Relaxed point defects in La2Ga4O9 (Pbam)

Each is one defect in a periodic cell, named by the atoms that it adds and removes. Nearby atoms may have rearranged, and its site needn't be the most stable one. Unless it was free, the lattice is the bulk crystal's, which may come from another functional.

O in place of one La atom (Ga16La7O37, charge -4, atomic moments summing to 0.9 μB), loosely relaxed in r2SCAN:
60
Lattice="7.7461 0 5.8752 -7.7461 0 5.8752 0 -8.6924 5.8752" pbc="T T T"
O -1.066 -0.694 2.89
Ga 1.03 -3.075 3.039
O -0.185 -4.191 3.84
O -3.183 -2.196 4.381
O 0.942 -1.805 4.399
Ga 0.055 -0.026 4.356
O -2.573 -4.758 5.784
O 2.717 -3.877 5.755
La -0.946 -2.935 5.852
La 2.806 -1.582 5.934
O -1.124 -0.48 5.908
O 6.511 -0.419 5.914
La -5.199 -1.603 6.061
O 3.266 -6.191 7.188
O -7.091 -2.599 7.186
O 4.741 -2.578 7.243
O -3.025 -2.532 7.233
Ga -0.113 -8.389 7.333
Ga 3.832 -4.389 7.292
O 0.892 -1.909 7.331
Ga -3.786 -4.341 7.36
Ga 0.18 -0.104 7.365
O -1.13 -6.824 7.479
O -0.113 -4.283 7.808
O -3.905 -0.025 7.76
O 3.891 -0.094 7.855
Ga 2.817 -7.308 8.527
Ga -4.812 -7.384 8.641
Ga 4.991 -1.403 8.642
Ga -2.784 -1.276 8.563
O 1.178 -8.118 8.733
O -1.109 -0.523 8.718
O 5.043 -4.894 8.8
O -5.067 -3.92 8.81
O 2.707 -3.787 8.789
Ga 1.017 -3.053 8.832
Ga -1.036 -5.633 8.893
O -2.678 -4.759 8.889
Ga 6.737 -5.649 8.969
O 0.014 -4.373 10.001
O 6.767 -6.951 10.235
O -4.164 -6.693 10.193
O 3.164 -6.638 10.209
Ga 4.003 -4.127 10.194
O 0.822 -1.817 10.238
O -0.737 -6.891 10.301
Ga -4.042 -4.76 10.265
O -3.201 -1.719 10.269
La -1.249 -2.741 11.489
La 1.262 -5.9 11.567
O -2.604 -4.781 11.641
O 2.738 -3.955 11.639
La 4.999 -7.186 11.712
O -6.527 -8.382 11.83
O 1.322 -8.249 11.773
La -2.538 -7.118 11.968
O 3.149 -6.176 13.126
O -0.54 -6.356 13.193
O 1.232 -8.054 14.68
Ga 0.06 -8.582 16.153

O in place of one Ga atom (Ga15La8O37, charge +1), relaxed in r2SCAN:
60
Lattice="7.7461 0 5.8752 -7.7461 0 5.8752 0 -8.6924 5.8752" pbc="T T T"
Ga 0.136 -0.355 1.477
O -1.171 -0.54 2.863
Ga 1.031 -3.01 3.034
O -0.038 -4.303 3.868
O 0.805 -1.783 4.385
O -3.194 -1.906 4.457
La -1.209 -2.77 5.636
La 1.158 -5.917 5.807
O -2.63 -4.796 5.838
O 2.605 -3.978 5.768
La 2.69 -1.565 5.942
O 6.545 -0.42 5.935
La -4.897 -1.599 6.008
O -1.224 -0.416 6.021
O 0.674 -2.139 7.114
Ga 3.918 -4.352 7.228
O 4.652 -2.555 7.246
O -7.086 -2.234 7.243
O 3.033 -6.094 7.315
O -3.038 -2.529 7.274
O -0.548 -6.174 7.38
Ga -3.836 -4.331 7.374
Ga 0.12 -0.348 7.404
O 3.829 -0.009 7.891
Ga 4.907 -1.344 8.638
O 1.207 -8.203 8.709
Ga 2.833 -7.339 8.672
Ga -2.818 -1.313 8.654
O -2.662 -4.895 8.832
O -5.062 -3.82 8.791
O 4.9 -4.756 8.855
O 2.56 -3.589 8.891
O -1.059 -0.781 8.924
Ga 6.585 -5.578 9.003
Ga -0.953 -5.604 9.075
O 1.314 -3.066 9.061
O 1.32 -2.075 9.938
Ga 0.026 -8.681 10.233
Ga -4.002 -4.628 10.184
O -0.002 -4.444 10.161
O -4.545 -6.529 10.279
O 3.178 -6.525 10.3
O -3.281 -1.985 10.276
O -0.819 -6.949 10.351
O 6.777 -6.797 10.391
Ga 3.794 -4.709 10.356
La -1.327 -2.784 11.344
O -2.674 -4.77 11.606
O -6.509 -8.418 11.672
O 2.658 -3.953 11.67
O 1.24 -8.291 11.806
La 1.103 -5.942 11.793
La -2.595 -7.16 11.958
La 5.208 -7.102 12.255
O -0.799 -6.253 13.236
O 3.086 -6.15 13.195
O -3.778 -8.613 13.75
Ga 2.784 -7.373 14.553
O 1.081 -8.087 14.671
Ga -0.139 -8.483 16.136

O in place of one Ga atom (Ga15La8O37, charge -1), loosely relaxed in r2SCAN:
60
Lattice="7.7461 0 5.8752 -7.7461 0 5.8752 0 -8.6924 5.8752" pbc="T T T"
O -1.125 -0.712 2.763
Ga 0.863 -3.299 3.143
O -0.007 -4.654 4.013
O -3.001 -2.323 4.304
Ga 0.18 -0.02 4.251
O 0.638 -1.969 4.423
O 2.624 -3.992 5.731
La 1.176 -6.019 5.806
O -2.694 -4.671 5.815
La 2.659 -1.603 5.849
O -1.162 -0.408 5.826
La -1.182 -2.824 5.864
O 6.417 -0.466 6.285
La -5.608 -1.497 6.67
O -0.616 -5.745 7.2
O 4.565 -2.573 7.168
O 3.023 -6.148 7.286
Ga 3.835 -4.386 7.327
Ga -3.907 -4.183 7.327
O -3.187 -2.345 7.272
O 0.754 -2.144 7.351
O -0.816 -8.551 7.466
Ga 4.839 -1.459 8.596
Ga -2.751 -1.194 8.659
Ga 2.94 -7.274 8.77
O 5.062 -4.927 8.773
O -2.667 -4.704 8.812
O 2.692 -3.765 8.801
O -5.066 -3.689 8.843
O -0.985 -0.701 8.767
O 1.616 -8.546 8.879
Ga -0.988 -5.523 8.956
Ga 1.085 -2.908 9.007
O 0.041 -4.265 9.835
O -0.699 -6.926 10.14
O -4.422 -6.478 10.206
Ga -3.973 -4.597 10.192
Ga 3.902 -4.192 10.219
Ga 0.207 -0.01 10.176
O 3.228 -6.356 10.346
O -3.175 -1.736 10.342
O 6.81 -7.122 10.366
O 0.798 -1.814 10.484
O -6.262 -8.266 11.533
La -1.316 -2.844 11.486
La 1.236 -5.798 11.621
O -2.642 -4.836 11.639
O 1.3 -8.265 11.739
O 2.636 -3.783 11.684
La -2.654 -7.211 11.869
La 5.16 -6.97 12.07
Ga 0.05 -8.669 13.17
O -0.662 -6.64 13.213
O 3.073 -6.061 13.178
O 0.32 -3.014 13.175
O 3.98 -8.64 13.783
O -3.542 -8.387 13.803
Ga 2.882 -7.327 14.51
O 1.246 -8.109 14.577
Ga -1.113 -5.87 14.85

O in place of one Ga atom (Ga15La8O37, charge -3), loosely relaxed in r2SCAN:
60
Lattice="7.7461 0 5.8752 -7.7461 0 5.8752 0 -8.6924 5.8752" pbc="T T T"
Ga 1.091 -3.057 3.112
O -1.183 -1.242 3.477
O 0.057 -4.306 4.003
O 1.163 -1.66 4.308
O -3.556 -2.214 4.403
O 6.101 -0.432 5.399
La -1.292 -2.669 5.482
La 1.269 -5.97 5.79
O -2.6 -4.642 5.771
O 2.659 -3.93 5.793
La 2.816 -1.533 5.924
O -1.14 -0.374 5.997
La -5.28 -1.588 6.187
O 6.465 -0.452 6.85
O -3.04 -2.48 7.212
O 3.229 -6.229 7.305
O -0.5 -5.895 7.259
Ga -3.857 -4.308 7.296
Ga 3.863 -4.347 7.322
O -7.084 -2.703 7.27
O 4.547 -2.509 7.29
O 0.707 -2.176 7.368
Ga 0.159 -0.286 7.389
O -4.074 -0.134 8.115
Ga -4.882 -7.289 8.7
O -2.664 -4.905 8.725
Ga -2.809 -1.403 8.688
Ga 4.865 -1.374 8.729
O -1.201 -0.468 8.739
Ga 2.918 -7.272 8.816
O 5.142 -4.711 8.794
O 2.591 -3.995 8.784
O -5.005 -3.839 8.778
Ga -0.98 -5.634 8.989
Ga 6.768 -5.594 8.981
Ga 1.029 -3.043 8.999
O 1.169 -7.44 9.28
O -0.015 -4.342 9.891
Ga 0.024 -8.69 10.145
O -1.134 -7.026 10.194
Ga -3.821 -4.397 10.193
Ga 3.869 -4.334 10.216
O -3.187 -2.369 10.217
O 6.986 -6.819 10.35
O 3.564 -6.457 10.347
O -4.424 -6.421 10.265
O 0.722 -1.818 10.342
La 1.29 -6.024 11.487
O -6.365 -8.268 11.552
O -2.614 -4.752 11.68
O 2.618 -4.002 11.652
La -1.184 -2.759 11.763
O 1.329 -8.343 11.877
La -2.525 -7.098 12.027
La 5.319 -6.982 12.174
O 3.089 -6.161 13.124
O -0.569 -6.189 13.164
O 3.953 -8.627 13.882
O 1.196 -8.111 14.625
Ga 0.042 -8.629 16.093

O in place of one Ga atom (Ga15La8O37, charge -5), loosely relaxed in r2SCAN:
60
Lattice="7.7461 0 5.8752 -7.7461 0 5.8752 0 -8.6924 5.8752" pbc="T T T"
Ga 0.995 -2.973 3.081
O -1.275 -1.101 3.359
O -0.037 -4.299 3.909
O -3.405 -2.539 4.446
O 0.999 -1.679 4.398
O -3.979 -0.018 4.36
La -1.299 -2.687 5.614
O 6.279 -0.43 5.712
La 1.128 -5.94 5.83
O -2.634 -4.748 5.862
O 2.568 -3.901 5.875
La -5.19 -1.55 6.022
O -1.316 -0.37 6.046
La 2.574 -1.551 6.173
O -7.163 -2.579 7.247
O 3.08 -6.212 7.317
O -3.079 -2.51 7.267
O -0.639 -6.051 7.352
Ga -3.941 -4.367 7.353
Ga 3.818 -4.351 7.372
O 0.552 -2.427 7.354
O 4.476 -2.497 7.459
O -4.082 -0.098 8.065
Ga -2.897 -1.395 8.727
Ga 2.854 -7.296 8.803
O 5.057 -4.896 8.786
O -2.739 -4.814 8.829
O -5.074 -3.7 8.789
O -1.271 -0.493 8.824
Ga -4.855 -7.466 8.868
O 2.53 -4.063 8.856
Ga 6.705 -5.67 8.975
Ga -1.096 -5.612 9.042
Ga 0.941 -3.107 9.014
Ga 4.656 -1.24 8.964
O 1.137 -7.483 9.34
O -0.093 -4.358 9.955
Ga -0.091 -8.672 10.193
Ga -3.953 -4.275 10.249
O -1.151 -6.971 10.279
O -4.673 -6.165 10.252
Ga 3.873 -4.423 10.268
O -3.328 -2.244 10.318
O 0.735 -1.85 10.348
O 6.932 -6.832 10.373
O 3.493 -6.526 10.379
Ga -0.032 -0.005 10.356
La 1.261 -6.015 11.491
O -6.457 -8.222 11.689
O -2.706 -4.73 11.721
O 2.578 -4.054 11.697
La -2.928 -7.206 11.767
La -1.3 -2.655 11.823
O 1.129 -8.308 11.919
La 5.229 -7.122 12.132
O -0.646 -6.496 13.239
Ga -0.159 -8.445 13.331
O 3.006 -6.197 13.26
O 3.884 -8.653 13.545
O 1.146 -8.18 14.711

O in place of one Ga atom (Ga15La8O37, charge -2, atomic moments summing to 0.9 μB), loosely relaxed in r2SCAN:
60
Lattice="7.7461 0 5.8752 -7.7461 0 5.8752 0 -8.6924 5.8752" pbc="T T T"
Ga 1.061 -3.083 3.118
O -1.201 -1.217 3.447
O 0.064 -4.361 4.026
O 1.126 -1.69 4.319
O -3.586 -2.19 4.428
La -1.283 -2.678 5.476
O 5.979 -0.48 5.582
La 1.258 -5.97 5.825
O -2.63 -4.617 5.763
O 2.671 -3.937 5.792
La 2.813 -1.557 5.924
O -1.165 -0.388 6.014
La -5.291 -1.596 6.229
O 6.613 -0.341 6.788
O -3.036 -2.477 7.218
O 3.221 -6.199 7.306
O -0.535 -5.88 7.251
Ga -3.877 -4.275 7.309
Ga 3.883 -4.338 7.327
O -7.128 -2.716 7.277
O 4.611 -2.496 7.283
O 0.7 -2.182 7.357
Ga 0.159 -0.288 7.364
O -3.998 -0.086 8.069
Ga -4.828 -7.283 8.684
O -2.679 -4.913 8.731
Ga -2.787 -1.388 8.68
Ga 2.928 -7.268 8.803
O 5.143 -4.707 8.809
O 2.596 -3.952 8.767
O -5.01 -3.806 8.795
Ga 4.825 -1.385 8.763
O -1.152 -0.49 8.784
Ga -0.992 -5.646 8.99
Ga 6.754 -5.628 8.988
Ga 1.017 -3.033 8.992
O 1.175 -7.463 9.235
O -0.016 -4.345 9.892
Ga 0.03 -8.691 10.13
O -1.107 -7.019 10.217
Ga -3.841 -4.426 10.194
Ga 3.838 -4.316 10.211
O -3.161 -2.318 10.233
O -4.44 -6.441 10.275
O 3.541 -6.439 10.343
O 6.97 -6.895 10.352
O 0.712 -1.808 10.354
La 1.278 -6.028 11.487
O -6.421 -8.288 11.59
O -2.612 -4.763 11.666
O 2.601 -3.98 11.658
La -1.155 -2.878 11.707
O 1.313 -8.355 11.844
La -2.558 -7.125 12.033
La 5.267 -6.885 12.148
O 3.086 -6.138 13.122
O -0.585 -6.225 13.175
O 4.041 -8.594 13.844
O 1.273 -8.142 14.578
Ga 0.147 -8.621 16.018

O in place of one Ga atom (Ga15La8O37, charge -4, atomic moments summing to 0.8 μB), relaxed in r2SCAN:
60
Lattice="7.7461 0 5.8752 -7.7461 0 5.8752 0 -8.6924 5.8752" pbc="T T T"
Ga 1.004 -2.965 3.093
O -1.313 -1.112 3.414
O -0.025 -4.286 3.936
O 1.001 -1.66 4.396
O -4.125 -0.026 4.405
O -3.439 -2.538 4.454
La -1.299 -2.651 5.609
La 1.087 -5.764 5.849
O 6.498 -0.39 5.81
O -2.61 -4.754 5.859
O 2.576 -3.872 5.855
La -5.16 -1.667 6.051
O -1.36 -0.35 6.076
La 2.548 -1.544 6.197
O 3.04 -6.196 7.297
O -7.162 -2.599 7.252
O 0.521 -2.579 7.321
O -3.083 -2.511 7.269
O -0.643 -6.079 7.357
Ga -3.902 -4.39 7.369
Ga 3.824 -4.348 7.377
O 4.478 -2.503 7.447
O -4.099 -0.092 8
Ga -2.921 -1.374 8.718
Ga 2.84 -7.298 8.779
O 5.062 -4.911 8.784
O -5.049 -3.668 8.789
O -1.286 -0.476 8.823
Ga -4.867 -7.455 8.859
O -2.721 -4.791 8.859
O 2.54 -4.078 8.868
Ga 6.719 -5.658 8.985
Ga 0.94 -3.141 9.014
Ga 4.628 -1.262 8.961
Ga -1.093 -5.628 9.054
O 1.121 -7.481 9.317
O -0.08 -4.386 9.993
Ga -0.104 -8.664 10.179
O -1.193 -6.999 10.269
O -4.735 -6.155 10.254
Ga 3.896 -4.44 10.264
Ga -3.964 -4.294 10.251
O 0.761 -1.854 10.329
Ga -0.022 -0.024 10.263
O 6.988 -6.83 10.373
O 3.499 -6.565 10.367
O -3.315 -2.137 10.354
La 1.281 -6.028 11.473
O -6.398 -8.204 11.633
O -2.72 -4.732 11.718
O 2.608 -4.08 11.708
La -2.968 -7.202 11.773
La -1.294 -2.68 11.803
O 1.097 -8.311 11.906
La 5.241 -7.129 12.111
O -0.643 -6.464 13.234
Ga -0.203 -8.373 13.31
O 3.048 -6.208 13.255
O 3.926 -8.657 13.595
O 1.149 -8.204 14.664

O in place of one Ga atom (Ga15La8O37, charge +2, atomic moments summing to 0.8 μB), relaxed in r2SCAN:
60
Lattice="7.7461 0 5.8752 -7.7461 0 5.8752 0 -8.6924 5.8752" pbc="T T T"
Ga 0.053 -0.003 1.402
O -1.205 -0.562 2.784
O -3.898 -0.08 3.771
O 0.584 -2.181 4.32
Ga -0.042 -0.139 4.275
O -3.055 -2.566 4.458
La 2.672 -1.607 5.539
La -4.96 -1.525 5.768
O -1.26 -0.474 5.759
O 6.565 -0.333 5.754
La 1.332 -5.911 5.947
O 2.695 -3.948 5.943
O -2.65 -4.766 5.963
La -1.326 -2.724 6.088
O -6.942 -1.844 7.116
O 0.794 -1.756 7.09
O -0.609 -6.634 7.282
O 3.171 -6.55 7.33
Ga 4.037 -4.208 7.269
O 4.539 -2.307 7.295
O -3.219 -1.769 7.286
Ga -3.999 -4.598 7.409
Ga -6.741 -2.998 8.571
O -2.612 -4.799 8.722
O 1.223 -8.264 8.776
O 4.917 -4.862 8.795
O -5.052 -3.778 8.806
Ga -4.879 -7.376 8.92
Ga -1.081 -5.818 8.852
O 2.535 -3.587 8.873
Ga 4.92 -1.413 8.883
O -1.048 -0.638 8.856
Ga 2.811 -7.325 8.96
O 1.245 -3.151 8.959
Ga -2.796 -1.227 8.972
O 3.947 -8.581 9.8
O -0.051 -4.733 10.026
O 1.044 -2.312 9.981
O 7.031 -6.474 10.225
Ga -3.785 -4.347 10.217
O -0.834 -6.925 10.301
O -4.584 -6.165 10.295
O 3.001 -6.112 10.349
O -3.035 -2.503 10.3
Ga 3.877 -4.367 10.371
O -6.472 -8.248 11.558
La 5.084 -7.115 11.617
O 1.215 -8.374 11.657
La -2.777 -7.245 11.664
O -2.556 -4.792 11.738
La -1.102 -2.817 11.68
La 1.095 -5.959 11.842
O 2.623 -3.931 11.849
O -0.943 -6.922 13.149
Ga -0.036 -8.667 13.201
O 3.263 -6.496 13.208
O -0.063 -4.345 13.689
Ga -1.132 -5.651 14.476
O 1.15 -7.972 14.585
Ga -0.056 -8.338 16.027

La in place of one O atom (Ga16La9O35, charge +1), loosely relaxed in r2SCAN:
60
Lattice="7.7461 0 5.8752 -7.7461 0 5.8752 0 -8.6924 5.8752" pbc="T T T"
Ga 0.819 -3.469 3.196
O -1.486 -0.138 3.286
O 0.873 -1.804 4.16
O -0.036 -4.597 4.281
O -2.826 -2.52 4.308
O 4.227 -1.559 4.311
O 2.541 -3.905 5.839
La -1.09 -2.761 5.926
La 1.086 -6.032 6.011
O -2.527 -4.788 5.982
La 2.708 -1.523 6.018
O 6.477 -0.52 6.007
O -1.143 -0.25 5.981
O 4.702 -2.5 7.233
O -3.141 -2.288 7.273
O 0.763 -1.82 7.251
O -0.939 -6.834 7.365
O 2.955 -6.042 7.416
Ga 3.829 -4.306 7.404
Ga -3.747 -4.185 7.4
Ga -0.269 -8.633 7.62
O 0 -4.425 7.805
La -5.488 -1.234 8.073
O 3.593 -0.353 8.454
Ga 0.971 -3.095 8.566
Ga -2.668 -1.106 8.641
Ga 5.101 -1.455 8.683
Ga -4.874 -7.364 8.829
Ga -1.077 -5.635 8.762
O 5.091 -4.964 8.786
O -5.081 -3.777 8.849
Ga 2.62 -7.152 8.927
O 2.75 -3.549 8.876
O -0.983 -0.604 8.858
O -2.62 -4.609 8.974
Ga 6.695 -5.803 9.079
O 0.575 -2.315 10.199
O -0.471 -6.414 10.334
Ga -4.054 -4.595 10.292
Ga 4.054 -4.411 10.306
Ga 0.016 -8.441 10.355
O -4.509 -6.456 10.397
O 3.213 -6.161 10.416
Ga -0.031 -0.033 10.394
O 6.826 -7.007 10.468
La 2.743 -1.616 10.628
O -6.263 -8.606 11.642
La -1.33 -2.843 11.55
O -2.745 -4.752 11.732
O 2.81 -3.754 11.741
O 1.335 -8.123 11.796
La 4.942 -7.202 11.841
La 1.278 -5.641 11.948
La -2.655 -7.058 12.103
O 0.237 -3.417 13.218
Ga 0.136 -8.582 13.316
O 3.214 -6.197 13.312
O -0.578 -6.583 13.35
O -3.652 -8.353 13.866
O 1.187 -8.078 14.847

La in place of one O atom (Ga16La9O35, charge -1), relaxed in r2SCAN:
60
Lattice="7.7461 0 5.8752 -7.7461 0 5.8752 0 -8.6924 5.8752" pbc="T T T"
O -1.031 -0.531 2.986
Ga 0.929 -3.153 3.255
O -0.087 -4.331 4.18
O -2.776 -2.53 4.274
O 1.023 -1.708 4.384
O 4.964 -0.277 4.758
O 2.553 -3.875 5.811
O -2.357 -4.738 5.87
La 2.905 -1.453 5.91
O -1.022 -0.238 5.891
La -1.171 -2.591 5.998
La 0.736 -5.458 6.132
La -5.431 -2.099 6.693
O 2.955 -6.286 7.108
Ga -3.646 -4.358 7.32
Ga 3.825 -4.34 7.267
O 4.635 -2.442 7.313
O -0.909 -6.813 7.411
O -3.05 -2.481 7.394
O 0.958 -1.815 7.435
Ga 0.144 -8.431 7.54
O -4.139 -0.081 7.973
O -0.089 -4.313 8.053
O -1.247 -0.4 8.505
Ga -4.793 -7.206 8.554
O 5.128 -5.099 8.609
Ga 2.888 -7.211 8.728
O -5.129 -3.78 8.674
O -2.792 -5.074 8.821
O 2.768 -3.919 8.773
Ga 1.123 -3.064 8.796
Ga 4.992 -1.297 8.787
Ga -1.085 -5.696 8.871
Ga -2.938 -1.247 8.884
O 1.118 -7.593 9.087
Ga 4.149 -4.298 10.132
O -4.674 -6.349 10.228
O 3.342 -6.274 10.237
Ga -3.994 -4.415 10.193
O -3.256 -2.617 10.167
Ga 0.173 -8.648 10.336
Ga -0.664 -0.039 10.29
O 6.942 -6.833 10.433
O -0.797 -6.436 10.502
O 0.672 -3.072 10.553
La -5.593 -8.187 11.204
La 1.287 -5.696 11.508
O 2.966 -3.968 11.632
La -1.339 -2.758 11.649
O -2.713 -4.776 11.7
O 1.447 -8.14 11.83
La 4.933 -7.08 11.897
La -2.373 -7.015 12.217
O 3.05 -6.057 13.052
Ga 0.312 -8.63 13.328
O -0.331 -6.468 13.323
O 0.293 -3.128 13.288
O 4.063 -8.571 13.803
O 1.398 -8.131 14.82
Ga -0.905 -5.659 14.887

Ga in place of one O atom (Ga17La8O35, charge +1), loosely relaxed in r2SCAN:
60
Lattice="7.7461 0 5.8752 -7.7461 0 5.8752 0 -8.6924 5.8752" pbc="T T T"
Ga -0.469 -0.863 1.836
Ga 1.03 -3.11 3.126
O -1.412 -1.18 3.431
O 0.035 -4.409 3.955
O 0.978 -1.701 4.335
O -3.58 -2.26 4.523
Ga -0.101 -0.091 4.557
La 1.333 -5.795 5.558
La -1.325 -2.752 5.588
O 2.698 -3.871 5.723
O -2.613 -4.722 5.806
La 2.713 -1.52 6.005
O 6.457 -0.494 6.025
O -1.251 -0.417 6.079
La -5.163 -1.62 6.216
O 3.348 -6.064 7.181
O -3.052 -2.505 7.244
O 4.673 -2.488 7.214
Ga -3.865 -4.344 7.289
Ga 3.992 -4.285 7.295
O -7.361 -2.528 7.349
O -0.384 -6.233 7.357
O 0.689 -2.068 7.354
Ga 0.024 -0.054 7.512
Ga 0.818 -7.688 7.895
Ga -2.827 -1.302 8.638
Ga -4.887 -7.317 8.679
Ga 2.934 -7.123 8.673
O -2.641 -4.869 8.722
O -5.059 -3.812 8.72
O 2.691 -3.835 8.726
O 5.156 -4.699 8.835
Ga 4.584 -1.526 8.786
Ga 6.681 -5.722 8.983
Ga -0.978 -5.564 8.978
Ga 1.118 -2.911 8.952
O -1.135 -0.632 8.966
O 0.067 -4.276 9.772
Ga -3.834 -4.314 10.142
O -0.749 -6.979 10.195
O -4.423 -6.394 10.21
Ga 3.819 -4.381 10.214
O -3.3 -2.224 10.184
O 3.424 -6.407 10.312
O 6.912 -6.893 10.411
O 0.906 -1.757 10.407
La -1.255 -2.794 11.298
La 1.22 -5.929 11.625
O -2.535 -4.741 11.559
O 2.585 -3.99 11.697
O 1.219 -8.276 11.815
O -6.38 -8.13 11.84
La -2.66 -7.122 11.892
La 5.182 -7.055 12.023
O 3.09 -6.188 13.115
O -0.658 -6.56 13.253
O -3.859 -8.621 13.821
O 3.918 -8.686 13.865
O 1.191 -8.077 14.765
Ga 0.057 -8.65 16.278

Ga in place of one O atom (Ga17La8O35, charge +2, atomic moments summing to 0.8 μB), loosely relaxed in r2SCAN:
60
Lattice="7.7461 0 5.8752 -7.7461 0 5.8752 0 -8.6924 5.8752" pbc="T T T"
Ga -0.46 -0.872 1.814
Ga 1.044 -3.092 3.141
O -1.402 -1.019 3.388
O -0.041 -4.366 3.908
O 0.96 -1.681 4.345
O -3.483 -2.291 4.52
Ga -0.099 -0.065 4.596
La 1.331 -5.8 5.41
O 2.684 -3.888 5.729
La -1.287 -2.76 5.667
O -2.618 -4.727 5.796
La 2.711 -1.537 6.028
O 6.481 -0.464 6.053
O -1.273 -0.41 6.088
La -5.131 -1.61 6.162
O 3.189 -6.097 7.168
O 4.734 -2.537 7.224
O -0.318 -6.195 7.346
Ga -3.866 -4.35 7.301
Ga 3.934 -4.309 7.286
O -3.075 -2.505 7.262
O -7.3 -2.472 7.357
O 0.659 -2.058 7.356
Ga 0.008 -0.031 7.525
Ga 0.866 -7.629 7.788
O 3.87 -0.056 7.944
Ga -4.872 -7.352 8.671
Ga 3.061 -7.128 8.705
O -2.614 -4.861 8.723
O 2.706 -3.761 8.727
Ga -2.818 -1.334 8.668
O 5.053 -4.86 8.794
O -5.079 -3.878 8.751
Ga 4.61 -1.544 8.77
Ga 1.099 -2.903 8.948
Ga 6.654 -5.735 8.968
Ga -0.95 -5.557 8.98
O -1.143 -0.633 8.976
O 0.075 -4.268 9.778
Ga -3.817 -4.315 10.148
O -0.719 -6.961 10.203
O -4.38 -6.444 10.203
Ga 3.822 -4.353 10.216
O -3.293 -2.257 10.204
O 3.333 -6.412 10.349
O 6.889 -6.894 10.406
O 0.901 -1.746 10.403
La -1.253 -2.812 11.32
O -2.555 -4.761 11.584
La 1.211 -5.913 11.672
O 2.596 -3.966 11.706
O 1.214 -8.278 11.846
O -6.386 -8.133 11.841
La -2.661 -7.104 11.876
La 5.176 -7.044 12.023
O 3.116 -6.201 13.124
O -0.665 -6.577 13.25
O -3.857 -8.637 13.837
O 1.172 -8.027 14.785
Ga 0.044 -8.654 16.273

Ga in place of one O atom (Ga17La8O35, charge +4, atomic moments summing to 0.7 μB), relaxed in r2SCAN:
60
Lattice="7.7461 0 5.8752 -7.7461 0 5.8752 0 -8.6924 5.8752" pbc="T T T"
Ga 0.182 -0.253 1.438
O -1.108 -0.574 2.97
Ga 1.097 -3.029 3.055
O -0.008 -4.276 3.865
O -3.241 -2.267 4.367
O 0.893 -1.837 4.444
Ga 0.281 -0.065 4.439
La 1.256 -5.945 5.732
La -1.215 -2.681 5.696
La 2.825 -1.555 5.733
O -2.64 -4.646 5.797
O 2.639 -3.959 5.829
La -5.07 -1.594 5.842
O -1.094 -0.233 5.787
O 6.502 -0.396 5.982
O -3.17 -2.16 7.247
O 0.696 -1.947 7.206
O 3.149 -6.383 7.303
Ga 3.82 -4.361 7.334
Ga -3.85 -4.252 7.309
O 4.547 -2.416 7.264
O -0.926 -6.518 7.401
O -7.033 -2.112 7.353
Ga 0.132 -0.005 7.365
O -3.432 -8.305 8.411
Ga -1.779 -7.503 8.749
Ga -4.93 -7.167 8.734
Ga -0.847 -5.133 8.732
O -2.605 -4.692 8.736
Ga 1.087 -2.798 8.744
Ga 4.912 -1.414 8.707
O -1.172 -0.434 8.726
O 1.115 -8.053 8.755
O 5.036 -4.88 8.767
O -5.007 -3.797 8.782
O 2.579 -3.826 8.76
Ga 2.818 -7.294 8.871
Ga -2.809 -1.319 8.853
Ga 6.74 -5.62 8.957
O 3.865 -8.656 9.594
O -0.943 -6.522 10.118
Ga -3.826 -4.361 10.222
Ga 3.837 -4.306 10.199
O 7.011 -6.829 10.348
O -4.467 -6.317 10.299
O 3.061 -6.14 10.287
O -3.037 -2.457 10.302
O 0.615 -1.999 10.297
La 4.975 -7.081 11.528
O -6.486 -8.339 11.726
La 1.258 -5.834 11.748
O 2.607 -3.86 11.705
La -1.243 -2.779 11.744
O 1.412 -8.192 11.783
O -2.609 -4.743 11.754
La -2.546 -7 12.048
O 3.148 -6.137 13.124
O -0.541 -6.47 13.247
O 1.327 -8.245 14.708
Ga -0.045 -8.678 16.109

Ga in place of one O atom (Ga17La8O35, charge -2, atomic moments summing to 0.6 μB), relaxed in r2SCAN:
60
Lattice="7.7461 0 5.8752 -7.7461 0 5.8752 0 -8.6924 5.8752" pbc="T T T"
Ga -0.156 -0.819 1.722
O -1.486 -0.688 3.049
Ga 1.633 -0.055 2.97
Ga 0.911 -3.273 3.093
O 0.131 -4.715 3.935
O -3.394 -2.242 4.457
O 0.614 -2.105 4.485
O 2.617 -3.968 5.691
La 1.161 -6.009 5.824
La -1.214 -2.739 5.822
O -2.614 -4.661 5.874
La 2.508 -1.585 5.879
O 6.696 -0.474 6.005
O -1.227 -0.331 5.959
La -5.198 -1.608 6.134
O 4.578 -2.488 7.146
O 3.155 -6.031 7.207
O -0.696 -6.2 7.304
Ga 3.906 -4.274 7.284
Ga -3.867 -4.249 7.324
O 0.64 -2.58 7.251
O -3.155 -2.273 7.293
O 3.711 -0.055 7.922
Ga 3.187 -7.104 8.726
O -5.068 -3.737 8.748
Ga 4.631 -1.483 8.684
Ga -2.78 -1.081 8.673
O 5.157 -4.745 8.781
O -2.629 -4.553 8.827
O 2.742 -3.817 8.79
O -0.927 -0.817 8.805
Ga 1.089 -3.043 8.938
Ga 6.643 -5.823 8.974
Ga -1.07 -5.548 8.95
O 0.08 -4.369 9.804
O -4.446 -6.406 10.148
Ga -0.226 -8.582 10.244
Ga -4.018 -4.542 10.158
Ga 3.927 -4.288 10.241
O -0.993 -6.783 10.303
O 0.908 -1.862 10.343
O -3.271 -1.669 10.328
Ga 0.129 -0.033 10.313
O 6.734 -7.055 10.362
O 3.46 -6.26 10.362
La -1.38 -2.779 11.25
O -6.107 -8.229 11.452
La 1.289 -5.962 11.497
O -2.645 -4.724 11.591
O 2.603 -3.945 11.704
La -2.755 -7.085 11.826
La 5.156 -7.136 12.041
O 1.306 -8.237 12.098
O -0.679 -6.506 13.173
O 3.153 -6.109 13.156
O 0.162 -2.765 13.204
Ga -0.114 -8.391 13.33
O -3.055 -8.047 13.975
Ga 2.77 -7.318 14.501
O 1.064 -7.872 14.75
